Relaxed structures from a DFT study of the reaction O-H* + Hf(MeCp)2Me(OMe) → O-Hf(MeCp)2Me* + MeOH (first ligand exchange) on α-cristobalite SiO2(101) with 4.9 single silanols per nm²

They can include metastable forms and reference structures, such as a clean host or a free molecule. Learned potentials proposed many of the starting structures, and made any amorphous part.

A slab (C13H32HfO64Si32), relaxed in r2SCAN+rVV10 with the first 40 atoms held:
142
Lattice="12.8567 0 0 -2.0524 12.6918 0 0 0 27.5" pbc="T T F"
H 7.08 2.814 6
H 3.353 5.987 6
H -0.375 9.16 6
H 8.755 12.333 6
H 1.73 0.184 6.474
H 10.859 3.357 6.474
H 7.132 6.53 6.474
H 3.405 9.703 6.474
O 5.86 1.102 7.332
O 2.133 4.275 7.332
O 11.262 7.448 7.332
O 7.535 10.621 7.332
Si 6.589 2.542 7.355
Si 2.862 5.715 7.355
Si -0.866 8.888 7.355
Si 8.264 12.061 7.355
Si 2.254 0.295 7.843
O 9.267 0.518 7.773
Si 11.383 3.467 7.843
O 5.539 3.691 7.773
Si 7.656 6.64 7.843
O 1.812 6.864 7.773
Si 3.929 9.813 7.843
O 10.941 10.037 7.773
O 0 2.816 7.898
O 9.129 5.989 7.898
O 5.402 9.162 7.898
O 1.675 12.335 7.898
Si 5.232 0.017 8.345
O 2.383 1.84 8.29
Si 1.505 3.19 8.345
O 11.512 5.013 8.29
Si 10.634 6.363 8.345
O 7.785 8.186 8.29
Si 6.907 9.536 8.345
O 4.058 11.358 8.29
O 7.806 2.577 8.414
O 4.078 5.75 8.414
O 0.351 8.923 8.414
O 9.481 12.096 8.414
Si 9.103 1.72 8.849
Si 5.381 4.895 8.845
O 10.409 2.671 8.865
O 6.681 5.852 8.862
Si 1.65 8.062 8.852
O 2.951 9.021 8.864
Si 10.777 11.239 8.855
O -0.772 12.189 8.865
O 1.561 3.823 9.82
O 10.672 7.004 9.824
O 6.971 10.176 9.817
O 5.18 0.624 9.856
O 8.876 1.153 10.342
O 5.216 4.318 10.341
O 1.466 7.458 10.341
O 10.555 10.693 10.36
O 0.161 2.116 11.24
O 9.272 5.293 11.231
O 5.465 8.517 11.184
Si 6.278 9.917 11.241
Si 0.918 3.55 11.267
Si 10.026 6.725 11.27
Si 4.603 0.413 11.359
O 1.763 11.689 11.405
O -0.15 4.731 11.566
O 8.987 7.908 11.624
O 5.277 11.137 11.552
O 3.62 1.611 11.817
Si 9.423 1.32 11.855
Si 5.721 4.553 11.859
Si 1.953 7.646 11.874
Si 11.053 10.844 11.894
O 10.902 0.696 11.973
O 7.184 3.918 12.108
O 3.439 7.056 12.107
O -0.338 10.197 12.053
O 5.861 6.126 12.216
Si 12.421 1.092 12.347
O 9.553 2.876 12.279
Si 4.979 7.472 12.329
O 2.051 9.208 12.254
O 5.836 0.416 12.414
O 2.069 3.627 12.388
Si 8.733 4.263 12.367
O 11.192 6.738 12.393
O 7.42 9.898 12.386
Si 1.188 10.564 12.421
O -1.671 12.391 12.358
Si -0.356 5.841 12.725
Si 5.092 12.218 12.744
O 8.42 0.519 12.837
O 4.675 3.825 12.829
O 0.922 6.83 12.825
Si 8.742 9.043 12.754
O 10.009 10.042 12.84
Si 3.397 2.826 12.887
O 12.524 1.871 13.776
O 8.945 4.951 13.834
O 5.199 8.175 13.789
O 1.253 11.064 13.963
H -0.467 4.113 14.114
O -0.681 5.058 14.122
H 6.104 8.133 14.13
O 4.837 11.439 14.144
H 9.851 4.918 14.172
O 8.382 8.327 14.174
H 5.089 10.51 14.186
H 2.635 5.359 14.331
H 8.745 7.447 14.323
O 3.187 2.382 14.397
H 2.105 11.001 14.405
H 0.092 1.424 14.521
H 6.322 2.473 14.516
H 4.862 0.193 14.726
H 4.297 5.474 14.924
C 3.248 5.588 15.202
H 3.086 6.643 15.444
H 1.376 0.196 15.62
H 7.589 1.903 15.597
C 6.599 2.369 15.566
C 4.86 0.458 15.769
H 6.694 3.369 15.992
H 0.755 4.269 16.022
H 0.404 1.533 16.324
C 5.607 1.533 16.31
C 1.312 0.929 16.437
Hf 3.19 2.191 16.374
C 2.892 4.732 16.369
C 1.626 4.178 16.652
H 1.312 11.772 16.671
C 2.012 12.585 16.785
H 1.166 0.349 17.353
C 3.756 4.364 17.431
H 4.798 4.642 17.512
C 5.269 1.617 17.684
C 1.689 3.516 17.906
C 4.311 0.62 17.977
H 5.666 2.339 18.381
H 0.878 2.995 18.388
C 3.001 3.642 18.396
H 3.843 0.446 18.934
H 3.374 3.238 19.324

A slab (C13H32HfO64Si32), relaxed in r2SCAN+rVV10 with the first 40 atoms held:
142
Lattice="12.8567 0 0 -2.0524 12.6918 0 0 0 27.5" pbc="T T F"
H 7.08 2.814 6
H 3.353 5.987 6
H -0.375 9.16 6
H 8.755 12.333 6
H 1.73 0.184 6.474
H 10.859 3.357 6.474
H 7.132 6.53 6.474
H 3.405 9.703 6.474
O 5.86 1.102 7.332
O 2.133 4.275 7.332
O 11.262 7.448 7.332
O 7.535 10.621 7.332
Si 6.589 2.542 7.355
Si 2.862 5.715 7.355
Si -0.866 8.888 7.355
Si 8.264 12.061 7.355
Si 2.254 0.294 7.843
O 9.266 0.518 7.774
Si 11.383 3.467 7.843
O 5.539 3.691 7.774
Si 7.656 6.64 7.843
O 1.812 6.864 7.774
Si 3.929 9.813 7.843
O 10.942 10.037 7.774
O 0 2.816 7.898
O 9.129 5.989 7.898
O 5.402 9.162 7.898
O 1.675 12.335 7.898
Si 5.232 0.017 8.345
O 2.383 1.84 8.29
Si 1.505 3.19 8.345
O 11.512 5.013 8.29
Si 10.634 6.363 8.345
O 7.785 8.186 8.29
Si 6.907 9.536 8.345
O 4.058 11.358 8.29
O 7.806 2.577 8.414
O 4.078 5.75 8.414
O 0.351 8.923 8.414
O 9.48 12.096 8.414
Si 9.109 1.722 8.844
Si 1.65 8.063 8.85
O 10.408 2.68 8.863
Si 5.378 4.89 8.85
O 6.678 5.849 8.864
O 2.952 9.02 8.865
Si 10.779 11.237 8.852
O -0.775 12.193 8.865
O 5.238 0.645 9.837
O 1.524 3.846 9.814
O 10.67 7.012 9.819
O 6.893 10.179 9.831
O 8.945 1.14 10.338
O 5.202 4.282 10.337
O 1.453 7.464 10.337
O 10.581 10.657 10.347
O 0.115 2.157 11.242
O 9.206 5.358 11.227
Si 4.603 0.412 11.305
Si 0.871 3.59 11.258
Si 10.001 6.767 11.26
O 5.474 8.534 11.285
Si 6.258 9.951 11.298
O 1.763 11.686 11.285
O -0.167 4.778 11.604
O 8.988 7.974 11.599
O 3.593 1.622 11.671
O 5.262 11.151 11.703
Si 9.438 1.375 11.858
Si 5.7 4.512 11.861
Si 1.952 7.664 11.864
Si 11.086 10.854 11.874
O 10.902 0.75 12.127
O 7.17 3.896 12.118
O 3.419 7.034 12.086
O -0.308 10.214 12.085
O 9.573 2.943 12.223
O 5.829 6.086 12.182
O 2.08 9.231 12.223
O -1.637 12.417 12.249
O 5.765 0.417 12.429
Si 12.454 1.11 12.372
O 2.045 3.638 12.363
Si 8.711 4.3 12.355
O 11.158 6.777 12.391
Si 4.957 7.432 12.359
O 7.453 9.957 12.391
Si 1.232 10.598 12.366
Si -0.38 5.909 12.745
Si 8.766 9.093 12.749
O 8.371 0.636 12.808
Si 3.36 2.79 12.776
O 4.655 3.759 12.838
O 0.901 6.891 12.826
O 10.038 10.086 12.842
Si 5.062 12.3 12.839
O -0.17 1.772 13.844
O 8.928 4.964 13.83
O 5.119 8.001 13.87
O 1.391 11.193 13.871
H 0.742 1.753 14.168
O 2.956 2.204 14.231
H 9.838 4.934 14.16
O -0.74 5.204 14.17
H 6.021 8.172 14.168
O 8.434 8.371 14.173
H 2.297 11.341 14.166
H 7.844 11.904 14.242
H 8.766 7.475 14.3
O 4.888 11.705 14.312
H -0.307 4.369 14.375
H 3.628 1.785 14.79
H 8.582 1.682 14.99
H 3.665 9.268 15.244
H 9.167 12.471 15.246
H 5.558 1.634 15.334
C 8.211 11.94 15.267
H 4.339 0.338 15.572
H 8.406 10.92 15.602
C 8.589 1.142 15.923
C 5.192 0.86 16.019
H 6.672 9.184 16.021
C 3.726 9.754 16.207
C 7.257 12.639 16.18
Hf 4.792 12.032 16.282
H 1.806 10.857 16.359
H 5.833 7.808 16.725
C 2.763 10.6 16.787
H 4.838 1.349 16.93
C 6.084 8.859 16.884
C 7.87 1.495 17.089
C 4.844 9.674 17.083
H 7.229 2.356 17.197
C 6.949 12.249 17.506
H 6.733 8.921 17.759
C 3.265 11.05 18.035
H 7.35 11.377 18.001
C 8.119 0.515 18.071
C 4.529 10.456 18.225
H 2.763 11.72 18.717
H 7.709 0.495 19.069
H 5.169 10.587 19.084

A slab (C13H32HfO64Si32), relaxed in r2SCAN+rVV10 with the first 40 atoms held:
142
Lattice="12.8567 0 0 -2.0524 12.6918 0 0 0 27.5" pbc="T T F"
H 7.08 2.814 6
H 3.353 5.987 6
H -0.375 9.16 6
H 8.755 12.333 6
H 1.73 0.184 6.474
H 10.859 3.357 6.474
H 7.132 6.53 6.474
H 3.405 9.703 6.474
O 5.86 1.102 7.332
O 2.133 4.275 7.332
O 11.262 7.448 7.332
O 7.535 10.621 7.332
Si 6.589 2.542 7.355
Si 2.862 5.715 7.355
Si -0.866 8.888 7.355
Si 8.264 12.061 7.355
Si 2.254 0.295 7.843
O 9.267 0.518 7.773
Si 11.383 3.467 7.843
O 5.539 3.691 7.773
Si 7.656 6.64 7.843
O 1.812 6.864 7.773
Si 3.929 9.813 7.843
O 10.941 10.037 7.773
O 0 2.816 7.898
O 9.129 5.989 7.898
O 5.402 9.162 7.898
O 1.675 12.335 7.898
Si 5.232 0.017 8.345
O 2.383 1.84 8.29
Si 1.505 3.19 8.345
O 11.512 5.013 8.29
Si 10.634 6.363 8.345
O 7.785 8.186 8.29
Si 6.907 9.536 8.345
O 4.058 11.358 8.29
O 7.806 2.577 8.414
O 4.078 5.75 8.414
O 0.351 8.923 8.414
O 9.481 12.096 8.414
Si 1.646 8.063 8.846
Si 10.782 11.239 8.85
Si 9.107 1.72 8.851
O 10.408 2.676 8.864
Si 5.378 4.894 8.854
O 6.682 5.848 8.864
O 2.952 9.016 8.866
O -0.774 12.195 8.863
O 5.222 0.647 9.835
O 1.533 3.847 9.812
O 10.667 7.001 9.823
O 6.93 10.158 9.836
O 8.933 1.141 10.35
O 1.411 7.461 10.325
O 10.601 10.663 10.347
O 5.197 4.341 10.364
O 0.114 2.147 11.219
Si 4.616 0.398 11.311
Si 0.871 3.578 11.25
O 9.235 5.338 11.262
Si 10.017 6.756 11.274
O 5.479 8.512 11.278
Si 6.299 9.91 11.298
O 1.797 11.662 11.314
O -0.167 4.76 11.6
O 8.998 7.96 11.605
O 3.598 1.592 11.708
O 5.293 11.118 11.666
Si 1.949 7.628 11.839
Si 9.437 1.354 11.874
Si 5.693 4.537 11.894
Si -1.746 10.863 11.871
O 3.42 6.982 11.977
O 10.909 0.737 12.113
O 7.161 3.906 12.115
O -0.283 10.219 12.085
O 2.107 9.191 12.222
O 9.552 2.919 12.253
O 5.808 6.092 12.319
O -1.61 12.428 12.251
O 5.816 0.42 12.392
Si 12.457 1.108 12.358
O 2.043 3.612 12.358
Si 8.705 4.287 12.379
O 11.188 6.775 12.388
Si 4.922 7.442 12.362
O 7.467 9.895 12.416
Si 1.262 10.561 12.38
Si -0.369 5.888 12.748
O 8.401 0.584 12.845
Si 3.359 2.781 12.786
O 0.925 6.856 12.827
Si 8.822 9.073 12.772
O 10.056 10.111 12.83
Si 5.083 12.257 12.802
O 4.657 3.743 12.851
O -0.19 1.798 13.823
O 8.868 4.934 13.864
O 5.052 8.053 13.862
O 1.452 11.117 13.898
H 4.849 8.984 14.006
H 0.703 1.744 14.189
H 9.773 5.072 14.172
O -0.718 5.168 14.167
O 8.726 8.387 14.233
O 4.86 11.593 14.243
O 2.961 2.216 14.255
H -0.378 4.276 14.298
H 8.242 7.559 14.302
H 2.342 11.026 14.257
H 6.043 1.746 14.509
H 7.564 10.771 14.738
H 3.648 1.964 14.882
H 9.828 0.659 15.43
H 4.134 0.083 15.475
C 5.924 1.429 15.536
C 7.388 11.174 15.722
C 4.921 0.561 16.042
H 6.511 8.499 16.031
C 7.483 12.542 16.083
Hf 5.081 12.02 16.19
H 4.355 9.313 16.399
H 7.649 2.405 16.533
H 2.879 10.27 16.483
C 6.784 1.762 16.6
C 3.916 10.217 16.832
C 6.982 10.431 16.851
C 6.878 8.947 16.955
H 7.867 8.525 17.15
C 5.137 0.385 17.434
C 7.15 12.646 17.455
C 6.303 1.11 17.767
H 6.215 8.652 17.768
H 3.872 10.05 17.913
C 6.809 11.357 17.917
H 1.648 11.55 17.9
H 9.185 0.863 18.035
C 2.18 12.368 18.383
H 3.485 0.375 18.77
H 6.735 1.175 18.755
H 6.491 11.101 18.918
H 2.728 11.965 19.235
